Relaxed structures: amorphous SiO2/HfO2 with an oxide layer of 50% V and 50% Yb

Each slab has the added oxide between SiO2 below and HfO2 above. Learned potentials melted, quenched and relaxed it. DFT then relaxed only its middle, for up to 12 steps.

A slab (Hf24O112Si24V4Yb4), relaxed in r2SCAN:
168
Lattice="10.5 0 0 0 10.5 0 0 0 29" pbc="T T F"
O 4.05 3.231 5.02
O 6.595 4.036 5.093
O 1.349 4.02 5.273
O 7.47 6.649 5.283
O 6.12 1.372 5.43
O 5.039 7.69 5.438
O 3.249 5.728 5.503
Si 5.555 2.891 5.605
O 6.96 9.418 5.64
O 9.084 4.483 5.691
Si 2.902 4.169 5.753
Si 7.578 5.099 5.857
Si 6.583 7.89 5.919
O 8.576 0.774 6.111
Si 0.034 3.964 6.257
Si 3.808 7.034 6.267
Si 7.029 0.372 6.366
O 2.605 8.134 6.377
O 0.008 2.388 6.645
O 0.534 10.145 6.609
Si 9.966 0.881 6.921
O 5.448 2.96 7.211
O 2.979 3.756 7.344
Si 1.488 8.949 7.263
O 0.316 5.029 7.449
O 6.995 5.216 7.392
O 6.71 7.757 7.544
O 4.504 6.445 7.641
O 0.514 7.755 7.819
O 6.599 0.377 7.99
Si 6.077 6.374 8.111
Si 4.164 3.02 8.168
O 2.411 9.719 8.348
O 9.461 0.794 8.451
Si 0.559 6.25 8.459
O 3.743 1.508 8.576
Si 6.836 9.481 8.9
O 8.313 8.929 9.137
O 1.301 1.54 9.189
Si 2.622 0.572 9.274
O 9.644 6.486 9.339
O 4.668 3.785 9.519
O 1.814 6.021 9.459
O 6.004 5.993 9.648
Si 10.295 1.378 9.742
O 5.716 8.969 9.852
O 9.589 2.768 10.175
Si 8.906 7.7 10.176
Si 5.831 4.503 10.359
O 7.188 3.691 10.478
O 3.011 0.158 10.741
O 10.31 0.434 11.004
Si 2.161 6.223 11.071
O 7.693 7.201 11.06
O 9.919 8.491 11.113
Si 8.544 3.274 11.297
O 3.202 7.437 11.316
Yb 5.699 7.479 11.498
O 2.847 4.901 11.725
O 5.385 5.084 11.822
O 0.703 6.321 11.789
O 9.171 4.549 12.041
Si 10.236 9.734 12.096
O 8.114 2.116 12.346
Yb 2.931 9.411 12.333
O 1.51 1.887 12.739
O 4.129 2.896 12.722
Si 4.077 4.536 12.727
Si 10.208 5.544 12.787
O 4.934 8.939 12.825
O 1.005 9.356 12.937
O 9.079 10.239 13.112
Si 8.069 0.927 13.456
O 6.647 0.197 13.561
V 2.861 1.995 13.596
O 0.792 4.596 13.611
O 9.397 6.475 13.803
O 6.884 7.89 13.788
Si 5.987 9.27 14.01
O 3.365 0.416 14.088
O 4.213 5.092 14.199
O 8.369 1.64 14.915
V 8.092 7.097 14.908
O 2.485 3.038 15.023
V 0.94 4.042 15.233
O 9.528 4.176 15.291
O 5.41 9.401 15.48
O 8.673 8.34 15.729
V 9.24 2.68 16.026
O 7.304 6.022 16.02
O 4.956 2.051 16.062
O 0.425 2.313 16.121
Yb 4.262 3.989 16.088
O 1.477 5.316 16.107
Hf 4.006 0.182 16.192
O 2.471 9.47 16.456
O 8.412 3.09 17.466
O 5.693 4.157 17.697
O 5.308 0.102 17.832
O 3.006 1.031 17.838
Yb 6.487 2.002 17.899
O 2.943 3.973 17.886
O 0.249 7.328 17.893
O 5.46 7.54 17.916
O 7.929 0.283 17.979
O 0.403 0.408 18.04
O 0.33 3.921 18.113
Hf 6.655 5.942 18.109
O 2.72 7.272 18.101
O 7.957 7.54 18.147
Hf 1.434 9.011 18.073
Hf 1.393 2.159 18.384
Hf 1.408 5.676 18.385
Hf 6.704 9.167 18.421
Hf 9.332 0.382 19.464
Hf 4.053 0.47 19.513
O 5.154 2.199 19.531
Hf 9.31 3.805 19.539
Hf 4.175 3.985 19.517
Hf 9.409 7.421 19.496
Hf 4.104 7.477 19.492
O 7.905 5.421 19.661
O 5.214 5.735 19.651
O 10.429 9.124 19.667
O 10.45 2.115 19.821
O 10.449 5.672 19.818
O 2.672 9.294 19.75
O 7.924 2.239 19.895
O 5.232 9.203 19.858
O 2.64 2.214 19.997
O 2.681 5.56 19.983
O 7.935 9.218 20.018
O 3.809 0.422 21.596
O 9.057 0.423 21.59
O 3.806 3.919 21.597
O 9.056 3.92 21.592
O 3.804 7.417 21.591
O 9.053 7.418 21.585
O 1.279 0.422 21.79
O 6.526 0.418 21.787
O 1.276 3.92 21.791
O 6.525 3.917 21.79
O 1.273 7.42 21.78
O 6.524 7.419 21.779
Hf 2.393 2.171 22.081
Hf 7.642 2.169 22.074
Hf 2.39 5.671 22.075
Hf 7.64 5.669 22.069
Hf 2.39 9.169 22.072
Hf 7.64 9.168 22.067
Hf 5.054 0.416 23.181
Hf 10.303 0.418 23.178
Hf 5.054 3.918 23.182
Hf 10.301 3.919 23.18
Hf 5.053 7.417 23.175
Hf 10.301 7.419 23.172
O 9.003 5.674 23.548
O 3.756 9.167 23.547
O 9.005 9.17 23.542
O 0.947 2.17 23.605
O 3.756 2.172 23.561
O 6.198 2.166 23.601
O 9.004 2.171 23.552
O 0.946 5.672 23.599
O 3.754 5.672 23.552
O 6.198 5.67 23.596
O 0.948 9.166 23.597
O 6.199 9.165 23.597

A slab (Hf24O112Si24V4Yb4), relaxed in r2SCAN:
168
Lattice="10.5 0 0 0 10.5 0 0 0 30" pbc="T T F"
O 5.556 5.339 5.478
O 2.915 6.08 5.505
O 3.831 10.454 5.518
O 4.749 7.971 5.599
O 6.627 9.704 5.622
O 1.243 9.675 5.753
O 7.293 3.114 6.03
Si 4.431 6.442 5.984
O 9.223 9.119 6.021
O 1.045 4.351 6.139
O 0.517 7.113 6.137
Si 5.069 9.499 6.058
Si 2.395 0.167 6.316
O 1.891 1.73 6.371
O 9.864 2.401 6.442
Si 1.555 5.878 6.395
Si 6.113 4.17 6.477
Si 0.204 8.68 6.529
Si 7.862 9.688 6.698
Si 0.844 2.901 6.875
O 4.822 3.277 6.949
Si 8.362 2.306 7.008
O 8.015 0.734 7.187
O 4.457 6.346 7.598
O 5.171 9.845 7.657
O 6.718 4.893 7.816
O 2.683 10.059 7.803
O 7.599 8.615 7.913
O 1.917 5.953 7.976
O 0.293 8.938 8.136
Si 4.509 2.993 8.529
O 8.348 3.036 8.479
O 0.941 3.118 8.489
Si 4.021 10.445 8.638
O 3.85 1.557 8.728
Si 3.371 5.82 8.661
Si 7.117 3.914 9.059
O 3.652 4.265 9.078
O 5.888 2.919 9.373
Si 7.646 8.641 9.558
Si 0.23 8.584 9.719
O 3.549 6.797 9.923
Si 0.844 3.096 10.084
O 6.891 7.326 10.124
O 9.17 8.617 10.1
O 4.035 9.801 10.073
O 0.753 7.163 10.319
O 6.998 9.945 10.268
O 7.395 4.775 10.391
O 1.063 9.762 10.423
O 9.857 2.723 10.616
O 1.224 4.567 10.623
O 1.779 1.897 10.669
Si 6.82 6.09 11.158
Si 1.409 0.489 11.407
Si 1.086 5.983 11.381
Si 3.905 6.824 11.51
O 5.278 5.948 11.677
Si 4.11 9.882 11.687
Si 6.984 0.04 11.801
O 7.89 1.419 11.767
Si 9.417 1.911 11.943
O 5.384 0.298 12.085
O 2.508 6.251 12.149
O 4.193 8.31 12.097
O 2.73 0.053 12.24
O 0.03 0.744 12.245
O 7.785 6.302 12.444
O 10.417 5.842 12.497
O 7.564 9.63 12.978
O 9.609 2.977 13.178
Si 9.079 6.068 13.367
O 9.361 7.471 14.228
O 4.168 6.387 14.484
O 8.798 4.978 14.556
O 5.358 9.102 14.796
O 8.099 1.932 14.855
V 9.293 3.096 14.919
Yb 7.644 9.065 15.021
V 5.077 7.538 15.313
O 6.75 7.083 15.516
O 0.335 2.518 15.564
O 1.389 7.108 15.758
V 10.274 7.672 15.765
O 2.417 0.798 16.127
Yb 2.914 5.684 16.164
O 9.86 9.286 16.159
O 2.781 3.539 16.506
V 1.743 2.149 16.7
O 8.666 3.562 16.727
Yb 7.336 5.35 16.722
O 7.681 10.403 16.745
Yb 7.122 1.973 16.83
O 9.405 6.666 16.821
O 4.204 7.302 16.797
O 5.768 3.698 17.009
O 0.653 2.087 18.241
Hf 9.073 10.079 18.177
O 3.361 5.3 18.33
O 3.192 1.679 18.403
O 6.003 5.932 18.398
O 8.156 8.347 18.423
O 5.747 1.529 18.545
O 8.514 1.668 18.5
Hf 4.361 3.42 18.544
O 0.399 5.219 18.637
O 8.399 5.213 18.638
O 0.152 8.696 18.621
O 3.041 8.888 18.61
O 5.533 8.853 18.678
Hf 9.562 3.495 18.819
Hf 4.322 7.158 18.867
Hf 9.584 6.924 19.011
Hf 4.278 10.468 19.025
O 8.07 10.312 20.023
Hf 7.079 1.614 20.104
Hf 1.687 1.743 20.07
O 2.828 3.493 20.088
Hf 1.808 5.237 20.066
Hf 6.926 5.259 20.075
Hf 6.936 8.613 20.089
Hf 1.595 8.847 20.057
O 8.057 3.418 20.24
O 2.806 6.989 20.229
O 5.512 3.606 20.267
O 2.882 0.08 20.424
O 0.384 0.082 20.459
O 0.274 3.379 20.512
O 8.12 6.932 20.463
O 5.592 0.027 20.599
O 0.352 6.996 20.574
O 5.524 6.983 20.581
O 1.457 1.731 22.178
O 6.707 1.731 22.176
O 1.459 5.231 22.18
O 6.708 5.232 22.177
O 1.462 8.726 22.182
O 6.709 8.729 22.178
O 4.181 1.739 22.372
O 9.43 1.73 22.37
O 4.179 5.242 22.373
O 9.431 5.234 22.374
O 4.181 8.736 22.373
O 9.433 8.73 22.373
Hf 0.046 3.482 22.66
Hf 5.296 3.49 22.66
Hf 0.05 6.982 22.665
Hf 5.298 6.988 22.662
Hf 0.047 10.481 22.66
Hf 5.296 10.487 22.659
Hf 2.71 1.737 23.762
Hf 7.958 1.73 23.76
Hf 2.71 5.238 23.765
Hf 7.961 5.231 23.763
Hf 2.713 8.735 23.767
Hf 7.962 8.73 23.763
O 1.414 3.487 24.136
O 6.664 3.486 24.134
O 1.419 6.982 24.141
O 6.669 6.983 24.136
O 1.415 10.487 24.135
O 6.663 10.485 24.134
O 3.857 3.489 24.186
O 9.106 3.479 24.183
O 3.862 6.989 24.192
O 9.111 6.983 24.191
O 3.857 10.489 24.184
O 9.106 10.481 24.184

A slab (Hf24O112Si24V4Yb4), relaxed in r2SCAN:
168
Lattice="10.5 0 0 0 10.5 0 0 0 29" pbc="T T F"
O 7.792 6.409 5.048
O 9.318 0.576 5.162
O 4.4 3.028 5.239
O 6.5 4.325 5.201
O 5.131 6.697 5.156
O 0.735 9.336 5.186
O 9.634 3.344 5.332
O 1.735 3.892 5.424
O 2.828 7.731 5.445
O 7.236 1.981 5.487
O 10.344 5.91 5.539
Si 6.416 5.857 5.623
Si 8.843 1.992 5.822
Si 5.953 2.95 5.803
O 9.013 8.357 5.802
Si 0.259 4.372 5.943
Si 9.833 9.723 5.898
Si 9.035 6.769 6.004
Si 2.049 9.017 6.043
Si 3.193 3.701 6.152
O 2.794 10.474 6.151
Si 3.943 6.858 6.259
O 3.531 5.275 6.633
O 3.059 2.506 7.274
O 6.294 5.914 7.252
O 9.304 1.963 7.391
O 5.747 2.725 7.392
Si 2.815 0.906 7.503
O 4.352 7.884 7.495
O 1.593 8.544 7.526
O 9.842 10.011 7.498
O 0.318 4.396 7.57
O 8.743 6.346 7.576
Si 10.226 0.905 8.225
O 1.346 0.961 8.194
O 3.918 0.04 8.389
Si 7.461 5.685 8.354
O 7.516 4.09 8.671
Si 6.381 2.918 8.815
Si 4.375 8.96 8.755
O 1.582 6.254 8.936
Si 1.707 7.86 8.996
O 7.074 1.508 9.129
Si 0.615 4.926 9.066
O 5.853 8.954 9.523
O 9.585 0.949 9.748
O 3.136 8.357 9.659
O 1.522 3.758 9.758
O 7.168 6.291 9.806
O 5.374 3.478 9.931
O 0.475 8.373 9.885
O 9.817 5.109 9.989
Si 8.101 1.279 10.357
Si 6.965 8.846 10.773
O 8.551 8.371 10.864
Yb 8.036 4.689 10.974
O 7.356 10.489 11.122
O 7.942 2.547 11.332
Si 1.88 3.425 11.287
Si 10.146 8.393 11.252
O 1.649 1.804 11.491
Si 4.95 3.589 11.515
O 3.381 3.951 11.591
O 0.209 9.775 11.968
O 5.848 4.825 12.148
O 6.148 8.387 12.092
O 5.127 2.149 12.168
O 10.435 7.031 12.16
O 1.007 4.377 12.294
Si 0.708 0.781 12.381
O 9.897 1.638 12.713
Yb 6.206 0.679 12.928
O 9.078 4.77 12.922
Si 0.041 5.55 12.884
Yb 5.503 6.682 13.24
O 1.583 0.625 13.776
Hf 9.052 2.84 13.994
O 3.603 7.117 13.989
O 7.381 1.868 14.289
O 0.559 5.747 14.437
O 5.175 0.295 14.72
O 6.955 7.859 14.701
O 0.974 8.257 15.022
O 4.937 3.043 15.105
Si 1.23 1.283 15.207
O 5.756 5.54 15.194
Hf 2.229 6.68 15.214
O 10.207 1.775 15.329
O 2.164 2.64 15.498
O 8.844 4.164 15.539
Hf 6.263 1.631 16.01
O 3.23 4.943 16.019
V 5.005 4.382 16.097
Yb 3.904 9.906 16.129
O 7.141 10.185 16.231
O 1.797 0.165 16.283
V 7.073 8.341 16.262
O 9.097 9.022 16.46
Hf 9.427 5.543 16.647
Hf 0.659 8.909 16.748
O 2.746 8.023 16.88
O 5.429 8.379 16.92
V 2.1 3.603 16.956
O 0.901 4.907 17.037
O 6.307 3.516 17.133
O 4.776 1.021 17.195
O 7.78 6.88 17.158
O 7.828 1.568 17.562
O 0.214 7.124 17.553
V 8.465 10.342 17.606
O 1.025 2.528 17.769
O 3.645 3.249 18
O 4.334 5.941 18.112
O 10.274 10.397 18.203
O 8.74 4.804 18.382
Hf 4.079 7.881 18.59
O 7.691 9.49 18.731
O 3.696 9.838 18.697
Hf 7.456 3.182 18.855
Hf 4.11 1.22 19.073
Hf 7.515 6.448 19.234
Hf 0.434 1.41 19.268
Hf 0.821 6.226 19.276
Hf 4.132 4.633 19.48
O 6.329 4.787 19.484
O 2.157 4.79 19.558
O 5.751 2.256 19.7
O 9.28 2.371 19.712
O 2.289 7.498 19.665
O 5.846 7.547 19.683
O 2.347 1.826 19.796
O 9.365 7.074 19.784
O 0.585 0.877 21.363
O 4.083 0.878 21.363
O 7.584 0.879 21.364
O 0.585 6.129 21.355
O 4.086 6.13 21.355
O 7.587 6.13 21.356
O 4.082 3.404 21.55
O 7.588 8.659 21.549
O 0.586 3.404 21.553
O 7.584 3.406 21.552
O 0.585 8.656 21.552
O 4.09 8.657 21.551
Hf 2.333 2.287 21.845
Hf 5.833 2.29 21.842
Hf 9.334 2.289 21.844
Hf 2.337 7.541 21.835
Hf 5.838 7.541 21.836
Hf 9.336 7.541 21.838
Hf 0.587 4.877 22.94
Hf 4.084 4.877 22.938
Hf 7.585 4.878 22.94
Hf 0.586 10.124 22.946
Hf 4.088 10.125 22.945
Hf 7.587 10.125 22.946
O 2.333 0.917 23.321
O 5.831 0.922 23.318
O 9.337 0.92 23.318
O 2.334 6.17 23.308
O 5.835 6.173 23.31
O 9.338 6.171 23.312
O 2.336 3.728 23.369
O 5.833 3.732 23.364
O 9.334 3.73 23.367
O 2.338 8.975 23.365
O 5.84 8.978 23.367
O 9.334 8.976 23.37

A slab (Hf24O112Si24V4Yb4), relaxed in r2SCAN:
168
Lattice="10.5 0 0 0 10.5 0 0 0 29" pbc="T T F"
O 3.676 7.601 5.037
O 3.082 10.198 5.17
O 2.122 2.226 5.333
O 2.661 4.949 5.327
O 5.307 5.463 5.252
O 0.123 4.007 5.528
O 5.762 9.239 5.543
Si 3.829 6.07 5.634
Si 4.127 9.036 5.716
O 0.396 0.261 5.761
O 7.866 4.524 5.786
O 7.292 7.121 5.777
O 8.358 9.813 5.84
Si 1.979 0.696 5.909
O 8.884 2.026 5.886
Si 1.704 3.715 5.89
Si 6.698 5.622 6.133
Si 9.169 3.607 6.211
Si 7.172 8.71 6.209
Si 9.377 0.523 6.339
O 3.804 6.419 7.217
O 4.008 9.13 7.332
O 2.336 0.606 7.504
O 1.901 3.538 7.493
O 6.119 5.39 7.684
O 9.402 3.874 7.796
O 7.287 8.563 7.843
O 9.405 0.626 7.966
O 8.967 6.445 8.08
Si 3.455 10.267 8.328
Si 4.685 5.792 8.408
Si 9.754 5.168 8.701
O 0.86 5.498 8.753
Si 8.414 7.812 8.754
O 4.608 0.813 8.851
Si 2.018 4.321 8.879
O 3.579 4.774 9.067
O 9.6 8.864 9.088
Si 9.719 10.458 9.376
O 5.141 6.768 9.606
O 2.896 9.378 9.554
O 1.605 3.279 10.034
O 0.6 0.133 10.178
O 9.232 4.918 10.228
O 7.829 7.503 10.223
O 8.741 0.712 10.392
Si 4.814 1.226 10.432
O 6.362 1.507 10.672
O 4.14 2.632 10.831
Si 3.252 9.239 11.121
Si 4.921 6.714 11.207
Si 7.546 0.762 11.429
O 4.268 10.493 11.376
O 3.74 7.765 11.524
Si 1.439 2.996 11.628
O 4.651 5.203 11.633
O 7.148 9.712 11.631
Si 7.482 8.13 11.662
Si 0.828 0.065 11.791
Si 9.614 4.808 11.824
O 10.456 3.428 12.004
Si 4.128 3.726 12.042
O 1.9 9.343 12.011
O 1.571 1.457 12.113
O 6.149 7.295 12.095
O 2.556 3.861 12.404
O 10.409 6.075 12.354
O 7.887 1.629 12.782
O 8.322 4.353 12.779
O 10.136 10.067 12.75
O 8.469 7.85 12.888
O 5.01 3.246 13.278
Yb 0.156 7.8 13.535
Si 8.196 3.019 13.712
O 2.651 6.276 13.881
O 6.871 10.072 14.358
Yb 8.904 0.196 14.496
O 4.629 8.596 14.498
O 9.396 2.384 14.572
O 5.475 6.031 14.663
V 3.958 7.015 14.686
Yb 7.175 7.876 14.669
O 1.717 8.899 14.785
O 7.163 3.348 14.936
O 3.355 0.564 15.044
Hf 5.288 4.054 15.055
O 9.408 8.613 15.185
O 0.674 3.868 15.272
O 0.38 0.628 15.441
O 3.308 4.051 15.36
V 1.76 5.08 15.492
O 0.625 6.518 15.47
Hf 5.283 10.414 15.509
V 1.902 10.34 15.599
O 3.353 6.852 16.242
O 5.422 1.872 16.279
O 7.784 6.75 16.456
O 6.616 8.99 16.487
Hf 10.217 2.317 16.596
O 8.445 1.11 16.748
Hf 10.448 7.82 16.94
O 5.486 4.27 17.187
O 1.911 4.759 17.248
O 1.623 1.941 17.258
O 8.834 3.694 17.337
O 1.828 9.728 17.288
O 4.528 9.83 17.263
Hf 7.043 2.696 17.375
Yb 3.416 3.039 17.471
V 7.191 7.791 17.674
O 5.386 7.251 17.815
O 8.831 8.764 17.797
Hf 3.487 8.119 17.934
O 10.025 6.322 18.128
O 1.596 7.457 18.073
O 10.168 1.416 18.587
O 6.845 1.315 18.77
Hf 8.702 10.489 18.824
Hf 1.537 0.526 18.892
O 3.544 1.396 18.89
Hf 8.805 5.02 18.917
Hf 5.319 5.512 18.921
Hf 5.135 0.204 18.986
Hf 1.678 5.646 18.993
O 7.278 6.482 19.013
O 3.551 6.586 19.247
O 6.973 3.981 19.275
O 3.534 4.168 19.308
O 6.897 9.332 19.33
O 0.062 9.606 19.414
O 0.107 4.247 19.473
O 3.513 9.383 19.484
O 1.757 0.058 21.017
O 5.257 0.061 21.012
O 8.748 0.06 21.014
O 1.759 5.31 21.022
O 5.261 5.313 21.024
O 8.75 5.311 21.026
O 1.761 2.781 21.211
O 5.258 2.784 21.216
O 8.756 2.785 21.214
O 1.76 8.031 21.213
O 5.263 8.031 21.216
O 8.759 8.031 21.213
Hf 0.009 3.898 21.503
Hf 3.51 3.897 21.504
Hf 7.007 3.901 21.507
Hf 0.009 9.146 21.499
Hf 3.512 9.145 21.497
Hf 7.009 9.147 21.497
Hf 1.759 1.308 22.601
Hf 5.257 1.307 22.6
Hf 8.755 1.31 22.6
Hf 1.76 6.561 22.605
Hf 5.261 6.56 22.61
Hf 8.758 6.561 22.609
O 0.002 0.013 22.97
O 3.511 0.011 22.97
O 7.004 0.014 22.972
O 0.01 2.454 23.023
O 3.506 2.453 23.03
O 7.007 2.456 23.03
O 0.01 5.264 22.977
O 3.51 5.263 22.979
O 7.006 5.264 22.988
O 0.01 7.707 23.028
O 3.51 7.705 23.028
O 7.012 7.709 23.032

A slab (Hf24O112Si24V4Yb4), relaxed in r2SCAN:
168
Lattice="10.5 0 0 0 10.5 0 0 0 30" pbc="T T F"
O 2.317 4.683 5.416
O 4.77 3.497 5.609
O 10.159 4.002 5.578
O 4.715 6.122 5.687
O 7.372 3.883 5.968
Si 3.841 4.795 6.008
O 1.594 2.268 6.19
Si 1.159 3.825 6.205
O 6.919 7.622 6.22
O 6.469 1.469 6.442
Si 6.066 3.047 6.492
Si 8.874 3.632 6.53
O 2.811 0.039 6.562
O 8.157 9.908 6.563
Si 5.41 7.195 6.697
O 8.982 2.022 6.823
O 4.389 8.449 6.765
O 9.612 7.793 6.977
Si 7.846 0.887 7.119
Si 8.081 8.376 7.104
Si 2.26 1.358 7.339
Si 3.17 9.232 7.455
O 3.602 4.779 7.607
O 1.856 8.238 7.622
O 1.033 4.197 7.791
O 8.996 4.578 7.852
O 5.712 3.369 8.064
Si 0.318 7.854 8.098
O 3.384 2.216 8.151
O 5.585 6.609 8.211
O 1.217 0.791 8.441
Si 4.162 3.597 8.55
O 7.768 0.681 8.705
Si 10.361 4.846 8.705
O 7.567 8.204 8.663
O 3.718 9.927 8.832
O 0.245 6.421 8.871
O 10.392 9.069 9.074
Si 6.793 6.905 9.317
Si 0.344 0.096 9.591
O 7.948 5.88 9.749
O 9.83 1.395 9.855
Si 7.088 0.288 10.129
O 4.092 3.811 10.113
O 10.486 4.073 10.109
O 5.841 9.772 10.123
Si 4.248 9.666 10.334
O 6.404 1.649 10.735
Si 9.786 2.742 10.695
O 6.145 6.985 10.884
O 3.883 8.169 10.856
O 1.102 10.48 10.988
O 8.322 3.352 11.056
O 8.227 10.174 11.105
O 3.614 0.121 11.476
Si 4.455 4.218 11.615
Si 7.003 2.704 11.778
O 3.972 5.727 11.783
Yb 8.103 5.873 11.776
Si 4.736 7.155 11.772
O 6.091 4.09 11.882
O 10.491 2.419 12.13
Si 2.15 10.475 12.236
O 8.687 7.774 12.25
Si 8.191 9.288 12.499
O 3.744 3.24 12.639
O 9.742 4.865 13.04
O 1.805 9.207 13.114
O 6.692 9.372 13.066
O 2.079 1.316 13.194
O 7.395 2.077 13.169
O 5.02 7.436 13.317
V 0.015 3.467 13.509
O 9.163 10.066 13.625
Si 2.878 2.568 13.819
O 1.699 3.768 14.174
Yb 0.423 8.825 14.628
Hf 8.322 1.134 14.718
Hf 5.775 8.667 14.708
O 9.671 2.748 14.75
O 10.004 6.857 14.993
O 3.775 2.213 15.069
O 6.717 0.058 15.355
Yb 1.25 5.76 15.559
O 2.055 7.612 15.568
O 4.27 9.871 15.558
O 7.354 7.964 15.661
O 7.015 2.523 15.852
O 5.402 4.805 15.966
Hf 5.175 1.211 16.121
O 1.451 10.005 16.057
O 9.218 0.546 16.362
O 4.679 7.51 16.435
O 7.922 5.04 16.598
Hf 8.91 6.924 16.675
Hf 2.998 8.858 16.822
V 6.728 3.877 16.917
V 4.544 5.864 17.041
O 2.823 5.341 17.056
O 9.734 8.717 17.076
Yb 7.601 9.629 17.253
O 0.148 5.943 17.372
O 5.221 2.682 17.568
Hf 0.287 10.465 17.605
O 5.652 0.129 17.742
O 0.524 1.981 18.048
O 7.597 7.624 18.315
O 2.484 10.242 18.307
O 5.397 5.668 18.437
O 7.382 3.455 18.585
O 2.69 7.457 18.642
O 7.897 0.606 18.753
Hf 1.574 5.631 18.778
O 2.172 3.781 19.037
Hf 6.16 1.658 19.069
V 0.796 2.811 19.497
O 10.398 10.035 19.524
O 10.338 4.455 19.622
O 4.659 1.068 20.109
Hf 6.717 7.364 20.056
Hf 2.939 0.295 20.198
O 4.762 7.67 20.162
Hf 8.471 3.822 20.321
Hf 8.863 0.279 20.411
O 9.762 2.184 20.406
Si 3.151 7.501 20.383
O 2.228 6.125 20.645
O 1.802 1.851 20.667
O 7.413 5.569 20.7
O 7.444 9.12 20.741
O 7.292 2.126 20.79
O 2.417 8.932 20.791
O 3.346 0.341 22.413
O 8.597 0.334 22.421
O 3.344 3.842 22.417
O 8.595 3.839 22.421
O 3.339 7.349 22.415
O 8.591 7.338 22.419
O 0.82 0.341 22.608
O 6.071 0.34 22.614
O 0.819 3.842 22.609
O 6.071 3.841 22.615
O 0.815 7.343 22.609
O 6.066 7.341 22.612
Hf 1.936 2.091 22.898
Hf 7.186 2.09 22.907
Hf 1.933 5.594 22.9
Hf 7.183 5.592 22.905
Hf 1.935 9.092 22.897
Hf 7.184 9.09 22.905
Hf 4.599 0.339 23.999
Hf 9.854 0.338 24.001
Hf 4.599 3.84 24.002
Hf 9.851 3.839 24.002
Hf 4.596 7.342 24
Hf 9.849 7.34 24.001
O 0.5 2.089 24.422
O 3.307 2.093 24.37
O 5.748 2.09 24.427
O 8.56 2.092 24.376
O 0.498 5.591 24.424
O 3.304 5.596 24.371
O 5.744 5.591 24.427
O 8.557 5.592 24.375
O 0.499 9.091 24.424
O 3.306 9.097 24.371
O 5.747 9.088 24.427
O 8.557 9.089 24.378
